Relaxed point defects in Zn3Si2P2Se4 (I-42d)

Each is one defect in a periodic cell, named by the atoms that it adds and removes. Nearby atoms may have rearranged, and its site needn't be the most stable one. Unless it was free, the lattice is the bulk crystal's, which may come from another functional.

P in place of one Zn atom (P17Se32Si16Zn23, charge +3), loosely relaxed in r2SCAN:
88
Lattice="0 10.8175 0 10.8175 5.4088 0 2.7044 -2.7044 -16.1724" pbc="T T T"
Zn 2.698 2.72 -16.108
Zn 8.154 2.679 -16.07
Zn 13.493 2.725 -16.066
Zn 8.118 8.096 -16.101
Se 6.725 1.122 -14.856
Se 12.14 6.553 -14.857
Se 9.494 9.68 -14.858
Se 4.092 -1.117 -14.849
Se 4.086 4.273 -14.843
Se 9.512 4.286 -14.84
Se 6.728 6.537 -14.845
Se 12.125 11.937 -14.843
Zn 5.406 8.116 -13.452
Zn 10.811 8.115 -13.452
Si 2.705 0.016 -13.406
Zn 5.416 2.703 -13.448
Zn 10.818 2.704 -13.447
Si 2.7 5.403 -13.401
Si 8.118 5.41 -13.399
Si 8.113 10.814 -13.408
P 4.007 1.357 -12.125
P 6.825 4.053 -12.133
P 12.226 4.069 -12.144
P 4.005 6.751 -12.142
P 9.413 6.761 -12.128
P 6.819 9.463 -12.138
P 12.221 9.46 -12.127
P 9.411 12.164 -12.135
Si 2.704 2.705 -10.863
Si 8.116 2.697 -10.869
Si 2.706 8.116 -10.904
Si 8.106 8.108 -10.869
Zn 5.43 0.009 -10.828
Zn 5.419 5.407 -10.828
Zn 10.82 5.41 -10.821
Zn 10.8 10.801 -10.823
Se 6.726 1.588 -9.408
Se 9.497 3.845 -9.416
Se 4.089 3.853 -9.4
Se 6.732 6.964 -9.408
Se 12.144 6.968 -9.392
Se 4.126 9.2 -9.448
Se 9.495 9.222 -9.411
Se 12.106 12.434 -9.448
Zn 2.823 0.017 -8.27
Zn 2.588 5.388 -8.27
Zn 8.111 5.399 -8.156
Zn 8.108 10.811 -8.188
Se 4.248 1.349 -6.773
Se 1.161 4.06 -6.771
Se 6.45 4.134 -6.789
Se 9.772 6.682 -6.799
Se 6.577 9.407 -6.806
Se 9.642 12.225 -6.813
Se 4.122 6.916 -6.642
Se 1.29 9.31 -6.634
Zn 2.704 2.706 -5.372
Zn 8.042 2.699 -5.415
Zn 8.192 8.126 -5.42
Si 5.418 10.776 -5.406
Si 10.807 10.863 -5.409
P 2.706 8.109 -5.254
Si 5.446 5.437 -5.224
Si 10.779 5.385 -5.229
P 9.517 9.563 -4.079
P 6.713 12.076 -4.08
P 1.344 1.287 -4.044
P 4.063 4.122 -4.045
P 9.408 4.076 -4.039
P 6.828 6.745 -4.045
P 1.392 6.787 -4.004
P 4.016 9.435 -4.006
Si 8.112 10.817 -2.805
Zn 5.42 2.696 -2.727
Si 2.803 5.42 -2.713
Si 8.113 5.408 -2.728
Zn 5.455 8.025 -2.66
Zn 10.804 8.121 -2.723
Si 2.611 10.813 -2.712
Zn 10.773 13.605 -2.652
Se 1.55 4.086 -1.372
Se 6.957 9.459 -1.361
Se 3.862 12.144 -1.366
Se 9.264 12.175 -1.359
Se 6.96 4.023 -1.325
Se 3.885 6.789 -1.265
Se 9.271 6.787 -1.321
Se 1.532 9.438 -1.269

P in place of one Zn atom (P17Se32Si16Zn23, charge +2, atomic moments summing to 0.6 μB), relaxed in r2SCAN:
88
Lattice="0 10.8175 0 10.8175 5.4088 0 2.7044 -2.7044 -16.1724" pbc="T T T"
Zn 2.704 2.726 -16.132
Zn 8.149 2.687 -16.095
Zn 13.497 2.719 -16.094
Zn 8.107 8.09 -16.133
Se 12.146 6.559 -14.857
Se 9.483 9.669 -14.857
Se 4.088 -1.126 -14.848
Se 6.732 1.128 -14.85
Se 4.082 4.275 -14.835
Se 9.508 4.284 -14.837
Se 6.73 6.537 -14.842
Se 12.131 11.942 -14.839
Si 2.704 0.01 -13.405
Zn 5.413 2.701 -13.446
Zn 10.821 2.706 -13.445
Si 2.7 5.411 -13.392
Si 8.117 5.409 -13.395
Zn 5.405 8.114 -13.449
Zn 10.815 8.116 -13.449
Si 8.114 10.814 -13.402
P 4.005 1.35 -12.125
P 6.823 4.052 -12.131
P 12.23 4.063 -12.134
P 4.004 6.759 -12.127
P 9.411 6.762 -12.128
P 6.813 9.466 -12.131
P 12.221 9.467 -12.123
P 9.414 12.168 -12.13
Si 2.703 2.703 -10.864
Si 8.117 2.7 -10.862
Si 2.704 8.114 -10.869
Si 8.107 8.112 -10.865
Zn 5.414 0.001 -10.808
Zn 5.416 5.404 -10.821
Zn 10.823 5.413 -10.82
Zn 10.813 10.818 -10.807
Se 6.737 1.573 -9.406
Se 4.097 3.832 -9.413
Se 9.503 3.846 -9.419
Se 6.732 6.966 -9.413
Se 12.134 6.981 -9.403
Se 4.088 9.232 -9.408
Se 9.489 9.24 -9.413
Se 12.143 12.4 -9.405
Zn 2.715 -0.001 -8.178
Zn 2.7 5.4 -8.177
Zn 8.111 5.399 -8.136
Zn 8.11 10.809 -8.142
Se 4.226 1.353 -6.772
Se 6.56 4.01 -6.786
Se 1.178 4.06 -6.767
Se 9.678 6.788 -6.794
Se 6.557 9.422 -6.781
Se 9.67 12.208 -6.796
Se 4.343 6.728 -6.721
Se 11.902 14.893 -6.682
Zn 2.704 2.708 -5.357
P 2.699 8.125 -5.41
Zn 8.149 8.142 -5.379
Si 5.385 10.784 -5.387
Si 10.837 10.857 -5.385
Zn 8.094 13.482 -5.377
Si 5.503 5.346 -5.274
Si 10.72 5.472 -5.255
P 9.516 9.564 -4.064
P 6.712 12.07 -4.065
P 1.324 1.313 -4.038
P 4.086 4.102 -4.042
P 9.414 4.107 -4.034
P 6.813 6.705 -4.045
P 1.427 6.809 -4.049
P 3.973 9.429 -4.047
Si 2.81 5.437 -2.753
Si 8.114 10.818 -2.798
Zn 5.423 2.69 -2.712
Si 8.112 5.411 -2.72
Zn 5.432 8.037 -2.714
Zn 10.801 8.127 -2.704
Si 2.598 10.799 -2.746
Zn 10.792 13.594 -2.697
Se 1.565 4.103 -1.385
Se 6.95 9.445 -1.375
Se 3.843 12.134 -1.379
Se 9.267 12.191 -1.364
Se 6.966 4.023 -1.31
Se 3.888 6.797 -1.285
Se 9.262 6.793 -1.303
Se 1.53 9.428 -1.283

Zn in place of one Se atom (P16Se31Si16Zn25, charge +2), loosely relaxed in r2SCAN:
88
Lattice="0 10.8175 0 10.8175 5.4088 0 2.7044 -2.7044 -16.1724" pbc="T T T"
Zn 8.133 8.096 -16.133
Zn 13.409 8.201 -16.134
Zn 4.708 -0.161 -15.381
Se 4.089 4.267 -14.861
Se 6.779 6.481 -14.868
Se 12.161 6.544 -14.879
Se 6.743 1.179 -14.773
Se 9.495 4.231 -14.846
Se 9.493 9.675 -14.843
Se 12.134 11.941 -14.811
Si 2.919 0.063 -13.564
Zn 10.86 2.738 -13.427
Zn 5.402 2.797 -13.362
Si 2.729 5.386 -13.402
Si 8.164 5.382 -13.377
Zn 10.85 8.094 -13.445
Si 8.159 10.784 -13.359
Zn 5.688 7.86 -13.245
P 12.385 4.094 -12.266
P 4.041 1.389 -12.111
P 6.851 4.087 -12.085
P 4.008 6.758 -12.137
P 9.448 6.755 -12.128
P 6.843 9.476 -12.081
P 12.236 9.464 -12.132
P 9.436 12.18 -12.131
Zn 10.927 5.391 -10.884
Si 2.736 8.151 -10.879
Zn 5.414 0.031 -10.77
Si 2.708 2.707 -10.844
Si 8.14 2.703 -10.837
Zn 5.423 5.426 -10.763
Si 8.157 8.088 -10.813
Zn 10.841 10.827 -10.804
Se 9.553 3.852 -9.454
Se 6.758 1.585 -9.392
Se 4.08 3.857 -9.407
Se 6.763 6.975 -9.376
Se 12.152 6.959 -9.419
Se 4.101 9.259 -9.409
Se 9.508 9.27 -9.396
Se 12.166 12.416 -9.445
Zn 2.687 -0.021 -8.077
Zn 2.684 5.418 -8.095
Zn 8.145 5.371 -8.096
Zn 8.099 10.816 -8.062
Se 4.228 1.375 -6.752
Se 6.531 4.028 -6.768
Se 9.66 6.775 -6.752
Se 6.509 9.447 -6.753
Se 11.936 9.436 -6.771
Se 4.23 6.78 -6.734
Se 1.127 9.415 -6.738
Se 9.65 12.192 -6.734
Zn 2.658 2.69 -5.37
Zn 8.054 2.684 -5.354
Zn 8.064 8.095 -5.382
Si 5.371 5.384 -5.322
Si 10.784 5.385 -5.322
Zn 2.675 8.099 -5.319
Si 5.363 10.818 -5.311
Si 10.787 10.788 -5.321
P 6.706 6.693 -4.051
P 9.413 9.502 -4.055
P 1.304 1.284 -4.032
P 4.029 4.062 -4.025
P 9.43 4.092 -4.045
P 1.322 6.65 -4.014
P 4.024 9.531 -4.005
P 6.7 12.099 -4.011
Si 2.702 5.364 -2.76
Si 8.053 5.389 -2.806
Zn 10.72 8.062 -2.759
Si 2.639 10.811 -2.76
Si 8.069 10.797 -2.772
Zn 5.361 2.685 -2.675
Zn 5.382 8.109 -2.717
Zn 10.765 13.468 -2.748
Se 1.397 4.032 -1.296
Se 6.943 4.015 -1.322
Se 3.799 6.757 -1.315
Se 9.181 6.767 -1.316
Se 1.584 9.354 -1.319
Se 6.946 9.423 -1.311
Se 9.176 12.213 -1.336
Se 3.729 12.173 -1.192
Zn 10.526 15.852 -0.389
Zn 5.426 5.449 -0.077

Zn in place of one Se atom (P16Se31Si16Zn25, charge -2), loosely relaxed in r2SCAN:
88
Lattice="0 10.8175 0 10.8175 5.4088 0 2.7044 -2.7044 -16.1724" pbc="T T T"
Zn 8.019 2.604 -16.137
Zn 8.132 8.087 -16.126
Zn 13.465 8.076 -16.132
Zn 3.087 8.318 -16.101
Zn 4.37 -0.912 -14.903
Se 12.287 12.052 -14.893
Se 6.534 1.03 -14.785
Se 9.473 4.149 -14.848
Se 4.058 4.26 -14.84
Se 6.792 6.487 -14.848
Se 12.057 6.635 -14.791
Se 9.459 9.733 -14.835
Zn 5.377 8.168 -13.632
Si 2.838 0.135 -13.464
Zn 10.909 2.693 -13.457
Zn 5.356 2.749 -13.38
Si 8.154 5.387 -13.408
Si 2.71 5.452 -13.399
Zn 10.799 8.183 -13.42
Si 8.044 10.777 -13.363
P 12.299 4.129 -12.201
P 4.056 6.792 -12.166
P 9.383 12.188 -12.172
P 6.824 4.083 -12.117
P 9.424 6.769 -12.129
P 6.795 9.388 -12.121
P 12.215 9.536 -12.105
P 3.952 1.472 -12.028
Zn 5.39 0.012 -10.871
Si 8.11 2.713 -10.868
Zn 10.876 5.419 -10.858
Si 2.727 8.155 -10.931
Si 2.691 2.804 -10.789
Zn 5.411 5.453 -10.803
Si 8.145 8.134 -10.85
Zn 10.781 10.867 -10.814
Se 12.14 12.45 -9.465
Se 6.743 1.558 -9.427
Se 9.491 3.864 -9.437
Se 6.758 7.001 -9.394
Se 12.135 6.999 -9.383
Se 4.082 9.268 -9.436
Se 9.539 9.277 -9.373
Se 4.065 3.927 -9.342
Zn 2.694 -0.003 -8.122
Zn 8.101 5.407 -8.11
Zn 2.652 5.48 -8.109
Zn 8.129 10.822 -8.11
Se 4.264 1.359 -6.77
Se 1.146 4.043 -6.762
Se 6.54 4.046 -6.758
Se 4.239 6.797 -6.776
Se 9.661 6.773 -6.755
Se 1.138 9.448 -6.751
Se 6.568 9.447 -6.772
Se 9.677 12.187 -6.758
Zn 2.693 2.686 -5.369
Zn 8.107 2.709 -5.368
Zn 2.687 8.096 -5.358
Zn 8.094 8.092 -5.352
Si 5.367 5.417 -5.32
Si 10.798 5.403 -5.305
Si 5.416 10.806 -5.33
Si 10.8 10.794 -5.312
P 4.039 4.093 -4.057
P 6.715 6.689 -4.052
P 4.066 9.506 -4.07
P 6.762 12.102 -4.054
P 1.349 1.282 -4.044
P 9.437 4.109 -4.043
P 1.332 6.677 -4.047
P 9.466 9.486 -4.03
Si 2.678 5.373 -2.764
Si 8.082 5.423 -2.759
Si 2.714 10.785 -2.793
Si 8.113 10.8 -2.772
Zn 5.402 2.694 -2.738
Zn 10.787 8.046 -2.676
Zn 5.384 8.092 -2.718
Zn 10.8 13.519 -2.745
Se 1.606 9.376 -1.411
Se 1.518 3.972 -1.282
Se 6.933 4.013 -1.325
Se 3.832 6.73 -1.318
Se 9.307 6.683 -1.308
Se 6.975 9.419 -1.337
Se 3.876 12.146 -1.344
Se 9.247 12.187 -1.341

Zn in place of one Se atom (P16Se31Si16Zn25, charge +1, atomic moments summing to 0.5 μB), relaxed in r2SCAN:
88
Lattice="0 10.8175 0 10.8175 5.4088 0 2.7044 -2.7044 -16.1724" pbc="T T T"
Zn 8.155 8.105 -16.171
Zn 13.463 8.145 -16.163
Zn 4.585 -0.83 -14.941
Se 9.455 4.191 -14.862
Se 4.068 4.269 -14.855
Se 6.785 6.491 -14.905
Se 12.127 6.559 -14.867
Se 6.598 1.054 -14.798
Se 9.484 9.707 -14.843
Se 12.196 12.012 -14.847
Zn 5.485 8 -13.515
Zn 10.813 8.117 -13.451
Si 2.773 0.107 -13.429
Zn 10.836 2.723 -13.44
Zn 5.367 2.752 -13.397
Si 2.708 5.407 -13.4
Si 8.131 5.382 -13.412
Si 8.092 10.791 -13.382
P 12.279 4.101 -12.19
P 4.008 6.79 -12.168
P 9.391 12.179 -12.152
P 3.986 1.423 -12.068
P 6.817 4.073 -12.126
P 9.41 6.754 -12.147
P 6.77 9.448 -12.147
P 12.206 9.487 -12.133
Si 8.104 2.708 -10.858
Si 8.089 8.084 -10.866
Si 2.713 8.152 -10.884
Zn 5.389 0.016 -10.802
Si 2.68 2.756 -10.816
Zn 5.409 5.436 -10.811
Zn 10.845 5.416 -10.833
Zn 10.806 10.846 -10.815
Se 9.46 9.263 -9.451
Se 6.734 1.569 -9.414
Se 9.498 3.848 -9.438
Se 4.062 3.906 -9.396
Se 6.734 6.968 -9.399
Se 12.128 6.986 -9.401
Se 4.078 9.261 -9.412
Se 12.15 12.417 -9.445
Zn 2.686 0 -8.085
Zn 8.122 5.397 -8.087
Zn 2.684 5.457 -8.066
Zn 8.1 10.817 -8.082
Se 4.261 1.368 -6.769
Se 1.136 4.036 -6.768
Se 9.671 6.779 -6.758
Se 6.547 9.434 -6.759
Se 9.667 12.188 -6.76
Se 6.551 4.033 -6.748
Se 4.273 6.791 -6.733
Se 1.138 9.429 -6.745
Zn 2.693 2.69 -5.379
Zn 8.098 8.094 -5.361
Zn 8.101 13.51 -5.357
Si 5.404 5.398 -5.298
Si 10.804 5.399 -5.316
Zn 2.691 8.094 -5.342
Si 5.4 10.812 -5.326
Si 10.799 10.8 -5.322
P 1.34 1.288 -4.044
P 4.043 4.084 -4.039
P 9.46 4.1 -4.033
P 1.335 6.667 -4.029
P 6.761 6.691 -4.016
P 4.058 9.514 -4.045
P 9.453 9.502 -4.046
P 6.741 12.102 -4.035
Si 2.69 5.366 -2.762
Si 2.709 10.815 -2.79
Si 8.105 10.806 -2.779
Zn 5.397 2.699 -2.716
Si 8.12 5.393 -2.744
Zn 5.4 8.104 -2.719
Zn 10.79 8.088 -2.731
Zn 10.797 13.49 -2.733
Se 1.629 9.374 -1.364
Se 1.492 4.015 -1.294
Se 6.96 4.012 -1.306
Se 3.821 6.747 -1.323
Se 9.291 6.76 -1.271
Se 6.981 9.422 -1.329
Se 3.819 12.175 -1.284
Se 9.218 12.202 -1.33
Zn 0.067 10.695 -0.108
Zn 5.353 5.361 -0.036

Zn in place of one Se atom (P16Se31Si16Zn25, charge -1, atomic moments summing to 0.5 μB), loosely relaxed in r2SCAN:
88
Lattice="0 10.8175 0 10.8175 5.4088 0 2.7044 -2.7044 -16.1724" pbc="T T T"
Zn 8.041 2.613 -16.157
Zn 8.145 8.107 -16.153
Zn 13.463 8.118 -16.141
Zn 3.091 8.181 -16.067
Se 9.475 4.167 -14.853
Se 6.806 6.476 -14.89
Se 12.257 12.032 -14.883
Zn 4.331 -0.951 -14.845
Se 6.551 1.04 -14.795
Se 4.065 4.268 -14.839
Se 12.073 6.63 -14.818
Se 9.462 9.739 -14.838
Zn 5.404 8.066 -13.638
Zn 10.9 2.711 -13.452
Si 2.803 0.169 -13.431
Zn 5.364 2.751 -13.384
Si 2.703 5.438 -13.397
Si 8.154 5.387 -13.414
Zn 10.798 8.173 -13.435
Si 8.05 10.792 -13.374
P 12.28 4.142 -12.182
P 4.033 6.793 -12.166
P 6.764 9.406 -12.154
P 9.385 12.193 -12.172
P 6.825 4.087 -12.123
P 9.417 6.773 -12.135
P 12.208 9.523 -12.111
P 3.953 1.486 -12.023
Zn 5.379 0.018 -10.859
Si 8.105 2.713 -10.868
Si 8.103 8.117 -10.866
Si 2.718 8.167 -10.919
Si 2.682 2.806 -10.778
Zn 5.406 5.449 -10.809
Zn 10.852 5.425 -10.831
Zn 10.785 10.866 -10.82
Se 12.147 12.442 -9.46
Se 6.734 1.56 -9.432
Se 9.483 3.858 -9.431
Se 6.74 6.99 -9.397
Se 12.128 7.005 -9.376
Se 4.08 9.27 -9.43
Se 9.494 9.27 -9.422
Se 4.065 3.938 -9.348
Zn 2.691 0.001 -8.112
Zn 8.103 5.408 -8.101
Zn 2.674 5.487 -8.079
Zn 8.115 10.821 -8.108
Se 4.265 1.363 -6.775
Se 1.144 4.046 -6.774
Se 6.544 4.041 -6.751
Se 9.665 6.777 -6.759
Se 1.137 9.443 -6.752
Se 6.566 9.443 -6.772
Se 9.673 12.183 -6.761
Se 4.269 6.805 -6.745
Zn 2.696 2.693 -5.382
Zn 2.69 8.102 -5.353
Zn 8.097 8.094 -5.357
Zn 8.111 13.523 -5.364
Si 5.392 5.41 -5.303
Si 10.805 5.406 -5.311
Si 5.416 10.811 -5.335
Si 10.802 10.794 -5.318
P 1.354 1.288 -4.051
P 4.07 9.514 -4.067
P 6.762 12.101 -4.054
P 4.04 4.092 -4.049
P 9.45 4.11 -4.043
P 1.336 6.673 -4.046
P 6.746 6.692 -4.027
P 9.463 9.491 -4.038
Si 2.684 5.374 -2.76
Si 2.718 10.795 -2.796
Si 8.115 10.803 -2.777
Zn 5.405 2.692 -2.735
Si 8.117 5.416 -2.737
Zn 5.395 8.105 -2.72
Zn 10.787 8.055 -2.701
Zn 10.803 13.511 -2.749
Se 1.626 9.359 -1.417
Se 1.505 4.009 -1.304
Se 6.95 4.01 -1.321
Se 3.84 6.733 -1.322
Se 9.337 6.691 -1.28
Se 6.985 9.422 -1.334
Se 3.86 12.163 -1.338
Se 9.237 12.201 -1.343

Zn in place of one P atom (P15Se32Si16Zn25, charge +3), relaxed in r2SCAN:
88
Lattice="0 10.8175 0 10.8175 5.4088 0 2.7044 -2.7044 -16.1724" pbc="T T T"
Se 4.097 -1.09 -14.88
Se 6.751 1.175 -14.911
Se 4.103 4.306 -14.851
Se 9.464 4.277 -14.856
Se 12.169 6.531 -14.88
Se 9.575 9.678 -14.869
Se 12.169 11.969 -14.852
Se 6.905 6.854 -14.627
Zn 4.884 7.862 -13.693
Zn 5.404 2.712 -13.496
Zn 10.848 2.717 -13.494
Si 8.218 10.999 -13.522
Si 2.688 -0.003 -13.403
Si 2.672 5.364 -13.401
Zn 10.905 8.032 -13.438
Si 8.148 5.316 -13.326
Zn 7.787 8.633 -13.095
P 3.979 1.386 -12.171
P 6.782 4.022 -12.117
P 12.234 4.039 -12.131
P 9.487 6.665 -12.082
P 12.195 9.45 -12.117
P 9.443 12.203 -12.118
P 3.939 6.664 -12.037
Si 8.103 2.701 -10.856
Si 2.691 2.718 -10.842
Zn 5.425 5.358 -10.752
Si 2.672 8.095 -10.827
Zn 10.84 10.832 -10.804
Zn 10.929 5.34 -10.693
Si 8.21 7.951 -10.736
Zn 5.077 0.237 -10.529
Se 6.793 1.483 -9.421
Se 4.075 3.822 -9.393
Se 9.464 3.842 -9.41
Se 6.727 6.937 -9.378
Se 12.175 6.962 -9.377
Se 4.102 9.202 -9.396
Se 9.496 9.261 -9.429
Se 12.126 12.381 -9.384
Zn 2.722 -0.017 -7.984
Zn 2.703 5.402 -8.044
Zn 8.119 5.366 -7.985
Zn 8.122 10.771 -7.977
Se 4.286 1.389 -6.756
Se 1.131 4.031 -6.766
Se 6.523 4.009 -6.756
Se 4.264 6.79 -6.77
Se 9.675 6.79 -6.771
Se 6.526 9.419 -6.752
Se 9.677 12.196 -6.766
Se 11.943 14.838 -6.762
Zn 2.702 2.712 -5.365
Zn 2.703 8.115 -5.362
Zn 8.11 8.106 -5.361
Zn 8.109 13.517 -5.359
Si 5.401 5.415 -5.321
Si 10.812 5.411 -5.319
Si 5.411 10.821 -5.308
Si 10.82 10.821 -5.317
P 1.344 1.304 -4.056
P 4.046 4.131 -4.051
P 9.464 4.11 -4.051
P 9.471 9.518 -4.058
P 1.344 6.716 -4.046
P 6.758 6.701 -4.049
P 4.057 9.525 -4.048
P 6.757 12.116 -4.037
Si 2.699 5.429 -2.778
Si 8.116 5.409 -2.788
Si 2.694 10.82 -2.799
Si 8.132 10.82 -2.795
Zn 5.404 2.735 -2.75
Zn 5.4 8.105 -2.746
Zn 10.815 8.115 -2.733
Zn 10.813 13.53 -2.727
Se 1.563 4.048 -1.333
Se 6.976 4.034 -1.332
Se 3.824 6.826 -1.322
Se 9.235 6.796 -1.329
Se 1.582 9.441 -1.328
Se 7.007 9.413 -1.345
Se 3.798 12.243 -1.344
Se 9.24 12.199 -1.32
Zn 5.506 10.947 -0.307
Zn 10.815 5.415 -0.1
Zn 5.419 5.451 -0.112
Zn 0.02 5.436 -0.04

Zn in place of one P atom (P15Se32Si16Zn25, charge -1), relaxed in r2SCAN:
88
Lattice="0 10.8175 0 10.8175 5.4088 0 2.7044 -2.7044 -16.1724" pbc="T T T"
Zn 2.708 2.732 -16.14
Zn 8.133 8.151 -16.09
Se 6.787 1.241 -14.956
Se 4.028 -1.067 -14.889
Se 4.091 4.316 -14.852
Se 9.433 4.392 -14.86
Se 12.084 6.595 -14.876
Se 9.602 9.73 -14.941
Se 12.174 11.999 -14.859
Se 6.721 6.912 -14.477
Zn 5.442 2.715 -13.501
Zn 10.846 2.814 -13.509
Si 8.19 10.916 -13.505
Si 2.649 0.06 -13.442
Si 2.686 5.412 -13.39
Zn 10.745 8.121 -13.431
Si 8.109 5.482 -13.317
Zn 5.088 8.494 -13.064
P 3.959 1.397 -12.2
P 9.509 12.249 -12.225
P 6.812 4.057 -12.132
P 12.261 4.051 -12.132
P 3.961 6.711 -12.06
Zn 7.101 9.451 -12.139
P 12.195 9.465 -12.132
P 9.514 6.665 -12.028
Zn 5.1 10.434 -11.207
Si 8.108 2.628 -10.942
Si 2.69 2.702 -10.873
Zn 5.454 5.404 -10.757
Si 2.651 8.046 -10.819
Si 8.197 8.008 -10.757
Zn 10.758 10.804 -10.821
Zn 10.86 5.29 -10.744
Se 6.727 1.207 -9.77
Se 9.438 3.718 -9.401
Se 4.093 3.801 -9.414
Se 12.186 6.93 -9.401
Se 4.038 9.173 -9.381
Se 12.089 12.336 -9.379
Se 6.798 6.874 -9.298
Se 9.609 9.192 -9.324
Zn 8.133 10.762 -8.173
Zn 2.736 -0.026 -8.078
Zn 8.133 5.309 -8.052
Zn 2.701 5.369 -8.116
Se 4.278 1.376 -6.773
Se 4.256 6.746 -6.761
Se 9.681 6.744 -6.762
Se 1.141 9.436 -6.76
Se 6.547 9.45 -6.774
Se 9.64 12.171 -6.768
Se 1.151 4.021 -6.73
Se 6.548 3.974 -6.728
Zn 2.723 2.693 -5.354
Zn 2.703 8.101 -5.376
Zn 8.113 8.108 -5.4
Si 5.407 5.382 -5.318
Si 10.829 5.4 -5.308
Si 5.413 10.823 -5.328
Si 10.795 10.81 -5.322
Zn 8.121 13.494 -5.333
P 1.338 6.704 -4.062
P 6.765 6.699 -4.075
P 4.055 9.525 -4.069
P 1.362 1.29 -4.038
P 4.056 4.111 -4.025
P 9.476 4.107 -4.041
P 9.449 9.506 -4.048
P 6.748 12.11 -4.024
Si 2.696 5.428 -2.779
Si 8.12 5.419 -2.789
Zn 5.416 8.122 -2.767
Si 2.722 10.82 -2.766
Si 8.101 10.81 -2.766
Zn 5.407 2.711 -2.693
Zn 10.819 8.116 -2.729
Zn 10.835 13.527 -2.722
Se 3.832 6.841 -1.37
Se 1.55 4.06 -1.337
Se 6.97 4.082 -1.332
Se 9.247 6.795 -1.34
Se 6.934 9.448 -1.329
Se 1.577 9.452 -1.323
Se 3.849 12.188 -1.31
Se 9.265 12.192 -1.35
Zn 0.013 0.021 -0.017
Zn 5.412 5.51 -0.032

Zn in place of one P atom (P15Se32Si16Zn25, charge -3), relaxed in r2SCAN:
88
Lattice="0 10.8175 0 10.8175 5.4088 0 2.7044 -2.7044 -16.1724" pbc="T T T"
Zn 2.695 -2.674 -16.116
Zn 2.696 2.705 -16.114
Zn 8.123 2.781 -16.139
Zn 8.143 8.105 -16.053
Se 9.555 9.708 -14.95
Se 4.069 -1.114 -14.896
Se 6.771 1.229 -14.929
Se 6.773 6.433 -14.915
Se 4.036 4.263 -14.789
Se 9.55 4.275 -14.84
Se 12.148 6.569 -14.809
Se 12.136 11.979 -14.838
Zn 10.702 8.124 -13.46
Si 2.755 0.018 -13.395
Zn 5.444 2.666 -13.442
Zn 10.845 2.734 -13.399
Si 8.149 5.4 -13.393
Zn 5.453 8.095 -13.442
Si 8.047 10.783 -13.4
Si 2.63 5.394 -13.345
P 3.994 6.723 -12.17
P 9.411 12.199 -12.172
P 3.997 1.38 -12.088
P 6.839 4.048 -12.133
P 12.302 4.053 -12.13
P 9.423 6.713 -12.095
Zn 6.761 9.457 -12.137
P 12.099 9.471 -12.122
Si 2.631 2.716 -10.92
Si 8.142 2.693 -10.867
Zn 10.844 5.363 -10.853
Si 2.756 8.092 -10.864
Si 8.056 8.136 -10.871
Zn 5.441 5.431 -10.823
Zn 5.47 10.831 -10.829
Zn 10.697 10.816 -10.785
Se 4.04 3.837 -9.471
Se 9.546 3.821 -9.42
Se 12.129 6.956 -9.429
Se 4.071 9.232 -9.369
Se 12.151 12.365 -9.442
Se 6.767 1.669 -9.337
Se 6.773 6.881 -9.342
Se 9.535 9.209 -9.31
Zn 2.69 -0.022 -8.151
Zn 8.12 10.809 -8.197
Zn 8.131 5.338 -8.122
Zn 2.701 5.4 -8.149
Se 4.243 1.362 -6.767
Se 4.252 6.766 -6.766
Se 9.67 6.752 -6.751
Se 6.558 9.464 -6.76
Se 9.662 12.175 -6.753
Se 1.162 4.036 -6.749
Se 6.542 4.006 -6.742
Se 1.139 9.451 -6.744
Zn 2.706 2.701 -5.361
Zn 2.707 8.111 -5.378
Zn 8.114 8.114 -5.386
Zn 8.109 13.508 -5.364
Si 5.402 5.402 -5.319
Si 10.812 5.402 -5.302
Si 5.404 10.822 -5.325
Si 10.822 10.821 -5.326
P 1.355 6.707 -4.055
P 6.755 6.709 -4.061
P 4.053 9.524 -4.052
P 9.469 9.518 -4.057
P 1.353 1.293 -4.037
P 4.057 4.106 -4.038
P 9.456 4.107 -4.042
P 6.753 12.113 -4.038
Si 2.702 5.415 -2.776
Si 8.105 5.418 -2.783
Si 2.708 10.819 -2.76
Si 8.113 10.809 -2.777
Zn 5.403 2.703 -2.702
Zn 5.406 8.115 -2.733
Zn 10.815 8.116 -2.722
Zn 10.821 13.519 -2.73
Se 9.271 12.184 -1.351
Se 1.548 4.049 -1.337
Se 6.955 4.07 -1.34
Se 3.831 6.813 -1.348
Se 9.253 6.779 -1.346
Se 6.966 9.446 -1.349
Se 1.542 9.459 -1.328
Se 3.865 12.162 -1.313
